Relaxed structures from a DFT study of Al at the Σ11 (113)[1-10] symmetric tilt grain boundary in fcc Rh

They can include metastable forms and reference structures, such as a clean host or a free molecule. Learned potentials proposed many of the starting structures, and made any amorphous part.

A bicrystal and its third vector (AlRh167), relaxed in r2SCAN:
168
Lattice="9.4061 4.4566 0.0005 0 8.9132 0.0011 0 0.0033 27.7396" pbc="T T T"
Rh 1.342 3.238 -0.001
Rh 4.029 3.24 -0.001
Rh 6.717 3.241 0
Rh 2.685 7.697 -0.001
Rh 5.373 7.697 0.001
Rh 8.061 7.696 0
Rh 9.405 12.154 -0.001
Rh 1.342 5.671 1.266
Rh 4.029 5.671 1.266
Rh 6.716 5.671 1.268
Rh 9.404 5.671 1.268
Rh 2.686 10.128 1.269
Rh 5.374 10.128 1.268
Rh 8.061 10.128 1.266
Rh 2.686 3.654 2.324
Rh 5.373 3.654 2.325
Rh 1.342 8.108 2.325
Rh 4.03 8.108 2.325
Rh 6.717 8.111 2.326
Rh 9.404 8.11 2.324
Rh 8.059 12.565 2.325
Rh 1.342 1.631 3.505
Rh 2.686 6.087 3.507
Rh 5.376 6.089 3.509
Rh 8.06 6.088 3.506
Rh 4.03 10.544 3.506
Rh 6.713 10.545 3.509
Rh 9.404 10.543 3.507
Rh 1.342 4.054 4.647
Rh 4.029 4.055 4.643
Rh 6.717 4.055 4.644
Rh 2.685 8.511 4.644
Rh 5.373 8.511 4.645
Rh 8.061 8.512 4.644
Rh 9.404 12.967 4.644
Rh 0 2.03 5.787
Rh 2.683 2.03 5.788
Rh 1.342 6.486 5.79
Rh 4.029 6.486 5.789
Rh 6.72 6.487 5.794
Rh 5.37 10.944 5.794
Rh 8.06 10.943 5.789
Rh 2.686 4.461 6.939
Rh 5.374 4.463 6.935
Rh 8.062 4.462 6.932
Rh 1.342 8.92 6.94
Rh 4.027 8.918 6.932
Rh 6.715 8.919 6.935
Rh 9.404 8.918 6.939
Rh 1.342 2.441 8.088
Rh 4.038 2.435 8.068
Rh 2.687 6.893 8.082
Rh 5.373 6.891 8.082
Rh 8.052 6.892 8.069
Rh 6.716 11.348 8.082
Rh 9.402 11.349 8.082
Rh 0.002 0.418 9.227
Rh 1.342 4.874 9.239
Rh 4.027 4.87 9.23
Rh 6.719 4.865 9.231
Rh 2.681 9.331 9.228
Rh 5.37 9.321 9.231
Rh 8.062 9.326 9.23
Rh 0.006 2.84 10.364
Rh 2.677 2.84 10.364
Rh 5.367 2.842 10.361
Rh 1.342 7.28 10.368
Rh 4.028 7.307 10.358
Rh 6.722 7.298 10.363
Rh 8.061 11.764 10.358
Rh 5.369 5.275 11.547
Rh 8.069 5.283 11.542
Rh 4.02 9.74 11.542
Rh 6.72 9.731 11.547
Rh 1.341 0.821 11.555
Rh 0 5.266 11.557
Rh 2.683 5.266 11.557
Al 1.341 3.244 12.608
Rh 4.03 3.244 12.601
Rh 6.728 3.257 12.599
Rh 2.688 7.714 12.606
Rh 5.361 7.714 12.6
Rh 8.058 7.7 12.602
Rh 9.401 12.17 12.606
Rh 1.341 5.688 13.875
Rh 4.03 5.676 13.866
Rh 6.715 5.688 13.871
Rh 9.39 5.706 13.86
Rh 5.374 10.145 13.871
Rh 8.059 10.133 13.866
Rh 2.699 10.163 13.861
Rh 1.341 3.286 15.099
Rh 4.033 3.264 15.139
Rh 6.722 3.259 15.137
Rh 2.687 7.718 15.14
Rh 5.367 7.715 15.138
Rh 8.057 7.72 15.14
Rh 9.402 12.174 15.14
Rh 1.341 0.833 16.17
Rh 0.002 5.277 16.191
Rh 2.681 5.277 16.192
Rh 5.375 5.279 16.195
Rh 8.065 5.28 16.195
Rh 4.024 9.736 16.195
Rh 6.714 9.736 16.195
Rh 2.688 2.841 17.38
Rh 5.375 2.844 17.372
Rh 1.342 7.299 17.374
Rh 4.028 7.301 17.378
Rh 6.714 7.301 17.373
Rh 9.402 7.297 17.38
Rh 8.061 11.757 17.378
Rh 0 0.419 18.509
Rh 1.342 4.876 18.512
Rh 4.028 4.877 18.512
Rh 6.717 4.877 18.515
Rh 2.683 9.332 18.511
Rh 5.372 9.334 18.515
Rh 8.061 9.334 18.512
Rh 1.342 2.443 19.655
Rh 4.026 2.445 19.653
Rh 2.686 6.902 19.658
Rh 5.374 6.9 19.659
Rh 8.063 6.902 19.654
Rh 6.716 11.357 19.659
Rh 9.403 11.358 19.658
Rh 2.685 4.47 20.805
Rh 5.373 4.469 20.804
Rh 8.061 4.469 20.804
Rh 1.342 8.925 20.804
Rh 4.029 8.926 20.804
Rh 6.717 8.926 20.804
Rh 9.404 8.926 20.805
Rh 1.342 6.494 21.949
Rh 6.719 6.494 21.947
Rh 5.371 10.95 21.947
Rh 2.685 2.037 21.95
Rh 4.029 6.493 21.951
Rh 9.405 6.494 21.95
Rh 8.06 10.949 21.951
Rh 1.342 4.062 23.094
Rh 4.029 4.061 23.093
Rh 6.717 4.061 23.092
Rh 2.685 8.518 23.094
Rh 5.373 8.518 23.093
Rh 8.06 8.518 23.094
Rh 9.404 12.974 23.094
Rh 1.342 1.639 24.232
Rh 2.686 6.094 24.233
Rh 5.374 6.094 24.234
Rh 8.06 6.094 24.232
Rh 4.03 10.551 24.232
Rh 6.716 10.55 24.234
Rh 9.404 10.551 24.233
Rh 2.686 3.66 25.414
Rh 5.373 3.659 25.413
Rh 1.342 8.116 25.413
Rh 4.03 8.116 25.413
Rh 6.717 8.116 25.414
Rh 9.404 8.116 25.414
Rh 8.06 12.572 25.413
Rh 1.342 5.677 26.472
Rh 4.03 5.677 26.472
Rh 6.717 5.677 26.472
Rh 9.403 5.677 26.472
Rh 2.687 10.134 26.473
Rh 5.373 10.134 26.472
Rh 8.06 10.134 26.472

A bicrystal and its third vector (AlRh71), relaxed in r2SCAN:
72
Lattice="4.0312 4.4566 0.001 -4.0312 4.4566 0.0012 -0.001 0.0069 27.7374" pbc="T T T"
Rh -1.344 3.24 0
Rh 1.344 3.238 0.002
Rh 0 7.697 0.001
Rh 0 1.212 1.265
Rh -1.344 5.669 1.267
Rh 1.344 5.669 1.269
Rh -0.001 3.65 2.326
Rh 2.688 3.65 2.327
Rh -2.688 3.652 2.328
Rh -1.348 1.627 3.508
Rh 1.343 1.629 3.507
Rh 0.004 6.084 3.509
Rh -1.344 4.05 4.645
Rh 1.343 4.05 4.646
Rh 0 8.507 4.646
Rh 0 2.025 5.787
Rh -1.345 6.482 5.789
Rh 1.343 6.483 5.804
Rh -2.688 4.462 6.942
Rh -0.002 4.456 6.937
Rh 2.689 4.456 6.937
Rh -1.351 2.428 8.074
Rh 1.343 2.434 8.085
Rh 0.007 6.884 8.075
Rh 0.007 0.412 9.234
Rh -1.351 4.869 9.237
Rh 1.343 4.859 9.244
Rh 0.012 2.85 10.359
Rh -1.357 7.307 10.361
Rh 1.343 7.284 10.37
Rh -2.688 5.267 11.554
Rh 0 5.279 11.556
Rh 2.687 5.279 11.556
Rh -1.334 3.243 12.604
Al 1.344 3.244 12.608
Rh -0.01 7.699 12.605
Rh -0.009 1.234 13.855
Rh -1.337 5.691 13.857
Rh 1.343 5.682 13.879
Rh -1.342 3.266 15.141
Rh 1.342 3.282 15.1
Rh -0.004 7.722 15.143
Rh -2.689 5.292 16.175
Rh 0.001 5.279 16.191
Rh 2.683 5.279 16.19
Rh -0.003 2.844 17.381
Rh -1.344 7.301 17.383
Rh 1.342 7.301 17.368
Rh 0.002 0.422 18.507
Rh -1.348 4.878 18.509
Rh 1.342 4.879 18.513
Rh -1.342 2.447 19.652
Rh 1.342 2.446 19.657
Rh -0.005 6.904 19.653
Rh -2.689 4.472 20.805
Rh -0.002 4.473 20.803
Rh 2.686 4.473 20.803
Rh -0.002 2.04 21.95
Rh 1.342 6.498 21.942
Rh -1.345 6.496 21.952
Rh -1.346 4.064 23.091
Rh 1.342 4.065 23.09
Rh -0.002 8.521 23.092
Rh -1.346 1.642 24.233
Rh 1.342 1.642 24.231
Rh -0.001 6.098 24.234
Rh -2.689 3.665 25.411
Rh -0.002 3.665 25.41
Rh 2.686 3.665 25.411
Rh -0.002 1.226 26.472
Rh -1.345 5.682 26.474
Rh 1.342 5.683 26.473
